Relaxed structures from a DFT study of these cases:
- Cl in place of one N atom in the top plane of the TiN(100) surface
- Cl in place of one N atom 2.1 Å below the TiN(100) surface
- Cl in place of one N atom 4.3 Å below the TiN(100) surface

They can include metastable forms, forms that only their symmetry keeps from distorting, and reference structures, such as a clean host or a free molecule. Many lattices were held, and may come from another functional. Learned potentials proposed many of the starting structures, and made any amorphous part.

A slab (1 Cl, 47 N and 48 Ti atoms), relaxed in rev-vdW-DF2 with the first 32 atoms held:
96
Lattice="8.4645 0 0 0 8.4645 0 0 0 24.1" pbc="T T F"
N 0 0 5.5
Ti 2.116 0 5.5
N 4.232 0 5.5
Ti 6.348 0 5.5
Ti 0 2.116 5.5
N 2.116 2.116 5.5
Ti 4.232 2.116 5.5
N 6.348 2.116 5.5
N 0 4.232 5.5
Ti 2.116 4.232 5.5
N 4.232 4.232 5.5
Ti 6.348 4.232 5.5
Ti 0 6.348 5.5
N 2.116 6.348 5.5
Ti 4.232 6.348 5.5
N 6.348 6.348 5.5
Ti 0 0 7.616
N 2.116 0 7.616
Ti 4.232 0 7.616
N 6.348 0 7.616
N 0 2.116 7.616
Ti 2.116 2.116 7.616
N 4.232 2.116 7.616
Ti 6.348 2.116 7.616
Ti 0 4.232 7.616
N 2.116 4.232 7.616
Ti 4.232 4.232 7.616
N 6.348 4.232 7.616
N 0 6.348 7.616
Ti 2.116 6.348 7.616
N 4.232 6.348 7.616
Ti 6.348 6.348 7.616
N 0 0.001 9.735
Ti 2.118 0.001 9.717
N 4.232 0.001 9.736
Ti 6.347 0.001 9.717
Ti 0 2.116 9.721
N 2.117 2.116 9.736
Ti 4.232 2.116 9.721
N 6.348 2.116 9.736
N 0 4.231 9.735
Ti 2.118 4.231 9.717
N 4.232 4.232 9.736
Ti 6.347 4.231 9.717
Ti 0 6.348 9.733
N 2.117 6.348 9.735
Ti 4.232 6.348 9.721
N 6.347 6.348 9.735
N 2.116 0 11.818
N 6.348 0 11.818
N 0 2.116 11.813
N 4.232 2.116 11.804
N 2.116 4.232 11.817
N 6.348 4.232 11.817
N 0 6.349 11.819
N 4.232 6.348 11.813
Ti 0 0.002 11.866
Ti 4.232 0.013 11.86
Ti 2.129 2.116 11.86
Ti 6.335 2.116 11.86
Ti 0 4.231 11.866
Ti 4.232 4.219 11.86
Ti 2.118 6.348 11.866
Ti 6.347 6.348 11.866
Ti 0 2.116 13.891
Ti 4.232 2.116 13.888
Ti 2.087 4.261 13.928
Ti 6.377 4.261 13.928
Ti 0 6.348 13.851
Ti 4.232 6.348 13.891
Ti 2.087 8.436 13.928
Ti 6.377 8.436 13.928
N 0 0.003 13.981
N 4.232 0.006 13.964
N 2.122 2.116 13.964
N 6.342 2.116 13.963
N 0 4.229 13.981
N 4.232 4.226 13.964
N 2.119 6.348 13.981
N 6.345 6.348 13.981
Ti 4.232 0.038 15.932
Ti 2.154 2.116 15.932
Ti 6.311 2.116 15.932
Ti 4.232 4.195 15.932
Ti 0 0.117 15.978
Ti 0 4.115 15.978
Ti 2.234 6.348 15.978
Ti 6.231 6.348 15.978
N 0 2.116 16.094
N 4.232 2.116 16.117
N 2.106 4.243 16.122
N 6.359 4.243 16.122
N 4.232 6.348 16.094
N 2.106 8.454 16.122
N 6.359 8.454 16.122
Cl 0 6.349 17.567

A slab (1 Cl, 47 N and 48 Ti atoms), relaxed in rev-vdW-DF2 with the first 32 atoms held:
96
Lattice="8.4645 0 0 0 8.4645 0 0 0 24.1" pbc="T T F"
N 0 0 5.5
Ti 2.116 0 5.5
N 4.232 0 5.5
Ti 6.348 0 5.5
Ti 0 2.116 5.5
N 2.116 2.116 5.5
Ti 4.232 2.116 5.5
N 6.348 2.116 5.5
N 0 4.232 5.5
Ti 2.116 4.232 5.5
N 4.232 4.232 5.5
Ti 6.348 4.232 5.5
Ti 0 6.348 5.5
N 2.116 6.348 5.5
Ti 4.232 6.348 5.5
N 6.348 6.348 5.5
Ti 0 0 7.616
N 2.116 0 7.616
Ti 4.232 0 7.616
N 6.348 0 7.616
N 0 2.116 7.616
Ti 2.116 2.116 7.616
N 4.232 2.116 7.616
Ti 6.348 2.116 7.616
Ti 0 4.232 7.616
N 2.116 4.232 7.616
Ti 4.232 4.232 7.616
N 6.348 4.232 7.616
N 0 6.348 7.616
Ti 2.116 6.348 7.616
N 4.232 6.348 7.616
Ti 6.348 6.348 7.616
N 0 0 9.743
Ti 2.116 0.006 9.724
N 4.232 0 9.743
Ti 6.348 0.011 9.725
N 2.116 2.116 9.739
Ti 4.243 2.116 9.725
N 6.348 2.116 9.745
Ti 8.453 2.116 9.725
N 0 4.232 9.743
Ti 2.116 4.226 9.724
N 4.232 4.232 9.743
Ti 6.348 4.221 9.725
N 2.116 6.348 9.665
Ti 4.239 6.348 9.724
N 6.348 6.348 9.739
Ti 8.458 6.348 9.724
Ti 2.116 6.348 11.626
N 6.348 0.002 11.831
Ti 2.116 2.116 11.84
N 4.235 2.116 11.831
N 8.462 2.116 11.831
N 6.348 4.23 11.831
Ti 6.349 6.348 11.84
Ti 6.348 2.116 11.876
Ti 0.01 4.243 11.877
N 2.116 4.239 11.851
Ti 4.222 4.243 11.876
N 0.007 6.348 11.851
N 4.226 6.348 11.851
Ti 0.01 8.454 11.876
N 2.116 8.458 11.851
Ti 4.222 8.454 11.876
Ti 6.349 0.004 13.949
Ti 4.236 2.116 13.949
Ti 8.461 2.116 13.949
Ti 6.349 4.229 13.949
Ti 2.116 0.209 13.959
N 2.116 2.116 13.97
N 6.349 2.116 13.996
Ti 2.116 4.024 13.959
N 0.01 4.243 14.006
N 4.222 4.243 14.007
Ti 4.441 6.349 13.959
N 6.349 6.348 13.97
Ti 8.256 6.348 13.959
N 0.01 8.454 14.006
N 4.222 8.454 14.006
Cl 2.116 6.348 14.101
Ti 2.116 2.116 16.008
Ti 6.348 2.116 15.982
Ti 0.007 4.239 15.997
Ti 4.226 4.239 15.997
Ti 6.349 6.349 16.008
Ti 0.007 8.458 15.997
Ti 4.226 8.458 15.997
N 6.349 0.009 16.151
N 4.241 2.116 16.151
N 8.456 2.116 16.151
N 2.116 4.237 16.206
N 6.349 4.223 16.151
N 0.005 6.348 16.206
N 4.228 6.348 16.205
N 2.116 8.46 16.206
Ti 2.116 6.348 16.43

A slab (1 Cl, 47 N and 48 Ti atoms), relaxed in rev-vdW-DF2 with the first 32 atoms held:
96
Lattice="8.4645 0 0 0 8.4645 0 0 0 24.1" pbc="T T F"
N 0 0 5.5
Ti 2.116 0 5.5
N 4.232 0 5.5
Ti 6.348 0 5.5
Ti 0 2.116 5.5
N 2.116 2.116 5.5
Ti 4.232 2.116 5.5
N 6.348 2.116 5.5
N 0 4.232 5.5
Ti 2.116 4.232 5.5
N 4.232 4.232 5.5
Ti 6.348 4.232 5.5
Ti 0 6.348 5.5
N 2.116 6.348 5.5
Ti 4.232 6.348 5.5
N 6.348 6.348 5.5
Ti 0 0 7.616
N 2.116 0 7.616
Ti 4.232 0 7.616
N 6.348 0 7.616
N 0 2.116 7.616
Ti 2.116 2.116 7.616
N 4.232 2.116 7.616
Ti 6.348 2.116 7.616
Ti 0 4.232 7.616
N 2.116 4.232 7.616
Ti 4.232 4.232 7.616
N 6.348 4.232 7.616
N 0 6.348 7.616
Ti 2.116 6.348 7.616
N 4.232 6.348 7.616
Ti 6.348 6.348 7.616
Ti 4.232 2.116 9.534
Ti 2.118 0.001 9.748
Ti 6.347 0.001 9.748
Ti 0 2.116 9.708
Ti 2.118 4.231 9.748
Ti 6.347 4.231 9.748
Ti 0 6.348 9.726
Ti 4.232 6.348 9.708
N 4.232 0.006 9.76
N 2.122 2.116 9.76
N 6.343 2.116 9.76
N 0 4.233 9.755
N 4.232 4.226 9.76
N 2.115 6.348 9.755
N 6.35 6.348 9.755
N 0 8.463 9.755
N 0 6.348 11.845
N 2.124 0.008 11.858
N 6.34 0.008 11.858
N 0 2.116 11.855
Ti 1.893 2.116 11.895
Cl 4.232 2.116 11.914
Ti 6.572 2.116 11.895
N 2.124 4.224 11.858
N 6.34 4.224 11.858
Ti 0 4.257 11.902
Ti 4.232 4.455 11.895
Ti 2.092 6.348 11.902
N 4.232 6.348 11.855
Ti 6.373 6.348 11.902
Ti 4.232 8.241 11.895
Ti 0 8.44 11.902
Ti 2.134 0.018 13.97
N 4.232 0 14.032
Ti 6.33 0.018 13.97
Ti 0 2.116 14.006
N 2.116 2.116 14.032
N 6.348 2.116 14.032
N 0 4.234 14.023
Ti 2.134 4.214 13.97
N 4.232 4.232 14.032
Ti 6.33 4.214 13.97
Ti 0 6.348 13.967
N 2.113 6.348 14.023
Ti 4.232 6.348 14.006
N 6.351 6.348 14.023
N 0 8.462 14.023
Ti 4.232 2.116 14.277
Ti 0 4.244 16
Ti 2.104 6.348 16
Ti 6.36 6.348 16
Ti 0 8.452 16
Ti 4.232 0.006 16.051
Ti 2.122 2.116 16.051
Ti 6.342 2.116 16.051
Ti 4.232 4.225 16.051
N 0 2.116 16.171
N 2.107 4.241 16.18
N 6.357 4.241 16.18
N -0.001 6.348 16.164
N 4.232 6.348 16.171
N 2.107 8.455 16.18
N 6.357 8.455 16.18
N 4.232 2.116 16.364
